Relaxed crystal structures

W3MoTe8 (P-6m2), relaxed in r2SCAN+D4:
{"group": "P-6m2", "cell": {"a": 3.545, "c": 28.573}, "sites": [["W", "1a", 0, 0, 0], ["W", "2h", "1/3", "2/3", 0.2501], ["Mo", "1b", 0, 0, 0.5], ["Te", "2g", 0, 0, 0.1873], ["Te", "2g", 0, 0, 0.313], ["Te", "2h", "1/3", "2/3", 0.0629], ["Te", "2h", "1/3", "2/3", 0.4373]]}

Mo3Te3I (R-3), relaxed in r2SCAN+D4:
{"group": "R-3", "cell": {"a": 10.798, "c": 11.038}, "sites": [["Mo", "18f", 0.0116, 0.1487, 0.4013], ["Te", "18f", 0.3104, 0.2804, 0.3972], ["I", "6c", 0, 0, 0.1888]]}

CuMo3Te3I (P-1), relaxed in r2SCAN+D4:
{"group": "P-1", "cell": {"a": 7.249, "b": 7.41, "c": 7.278, "alpha": 90.68, "beta": 92.84, "gamma": 95.29}, "sites": [["Mo", "2i", 0.4218, 0.5496, 0.256], ["Mo", "2i", 0.5495, 0.2627, 0.4227], ["Mo", "2i", 0.2563, 0.4162, 0.5483], ["Te", "2i", 0.7481, 0.4079, 0.1176], ["Te", "2i", 0.3621, 0.099, 0.7167], ["Te", "2i", 0.1234, 0.7193, 0.3712], ["I", "2i", 0.1963, 0.2095, 0.2238], ["Cu", "2i", 0.4997, 0.162, 0.0384]]}

LiMo3Te3I (P-1), no spin, relaxed in r2SCAN+D4:
{"group": "P-1", "cell": {"a": 7.404, "b": 7.316, "c": 7.281, "alpha": 93.94, "beta": 96.18, "gamma": 90.43}, "sites": [["Mo", "2i", 0.4142, 0.5488, 0.2565], ["Mo", "2i", 0.5513, 0.2583, 0.4192], ["Mo", "2i", 0.2628, 0.4211, 0.5421], ["Te", "2i", 0.7217, 0.3763, 0.1241], ["Te", "2i", 0.4016, 0.1228, 0.7232], ["Te", "2i", 0.1043, 0.7253, 0.3684], ["I", "2i", 0.2212, 0.2169, 0.19], ["Li", "2i", 0.9105, 0.0722, 0.2978]]}

WMoTe4 (Pmma), relaxed in r2SCAN+D4:
{"group": "Pmma", "cell": {"a": 14.269, "b": 3.546, "c": 6.142}, "sites": [["Mo", "2e", 0.25, 0, 0.3324], ["W", "2f", 0.25, 0.5, 0.8342], ["Te", "4i", 0.1244, 0, 0.6663], ["Te", "4j", 0.1241, 0.5, 0.1669]]}

MoAsTe (R-3m), no spin, relaxed in r2SCAN+D4:
{"group": "R-3m", "cell": {"a": 3.512, "c": 37.642}, "sites": [["As", "6c", 0, 0, 0.0317], ["Te", "6c", 0, 0, 0.1193], ["Mo", "6c", 0, 0, 0.2624]]}

MoAsTe (R-3m), relaxed in r2SCAN+D4:
{"group": "R-3m", "cell": {"a": 3.512, "c": 37.643}, "sites": [["As", "6c", 0, 0, 0.0317], ["Te", "6c", 0, 0, 0.1193], ["Mo", "6c", 0, 0, 0.2624]]}

MoPTe (R-3m), no spin, relaxed in r2SCAN+D4:
{"group": "R-3m", "cell": {"a": 3.439, "c": 36.664}, "sites": [["P", "6c", 0, 0, 0.0294], ["Te", "6c", 0, 0, 0.1178], ["Mo", "6c", 0, 0, 0.2663]]}

MoPTe (P63/mmc), relaxed in r2SCAN+D4:
{"group": "P6_3/mmc", "cell": {"a": 3.433, "c": 24.534}, "sites": [["P", "4f", "1/3", "2/3", 0.2056], ["Te", "4f", "1/3", "2/3", 0.0733], ["Mo", "4f", "1/3", "2/3", 0.6491]]}

MoAsTe (P63/mmc), relaxed in r2SCAN+D4:
{"group": "P6_3/mmc", "cell": {"a": 3.508, "c": 25.137}, "sites": [["As", "4f", "1/3", "2/3", 0.2022], ["Te", "4f", "1/3", "2/3", 0.071], ["Mo", "4f", "1/3", "2/3", 0.6434]]}

WMoAs2Te2 (P63mc), no spin, relaxed in r2SCAN+D4:
{"group": "P6_3mc", "cell": {"a": 3.511, "c": 25.149}, "sites": [["As", "2b", "1/3", "2/3", 0.2022], ["As", "2b", "1/3", "2/3", 0.2979], ["Te", "2b", "1/3", "2/3", 0.0712], ["Te", "2b", "1/3", "2/3", 0.4292], ["Mo", "2b", "1/3", "2/3", 0.6435], ["W", "2b", "1/3", "2/3", 0.8567]]}

Mo2AsPTe2 (P63mc), no spin, relaxed in r2SCAN+D4:
{"group": "P6_3mc", "cell": {"a": 3.47, "c": 24.823}, "sites": [["P", "2b", "1/3", "2/3", 0.201], ["As", "2b", "1/3", "2/3", 0.2934], ["Te", "2b", "1/3", "2/3", 0.0717], ["Te", "2b", "1/3", "2/3", 0.4276], ["Mo", "2b", "1/3", "2/3", 0.646], ["Mo", "2b", "1/3", "2/3", 0.8538]]}

MoTe2 (R3m), relaxed in r2SCAN+D4:
{"group": "R3m", "cell": {"a": 3.55, "c": 21.464}, "sites": [["Mo", "3a", 0, 0, 0], ["Te", "3a", 0, 0, 0.25], ["Te", "3a", 0, 0, 0.4168]]}

MoAsTe (P63/mmc), relaxed in r2SCAN+rVV10:
{"group": "P6_3/mmc", "cell": {"a": 3.506, "c": 25.066}, "sites": [["As", "4f", "1/3", "2/3", 0.202], ["Te", "4f", "1/3", "2/3", 0.0703], ["Mo", "4f", "1/3", "2/3", 0.6429]]}
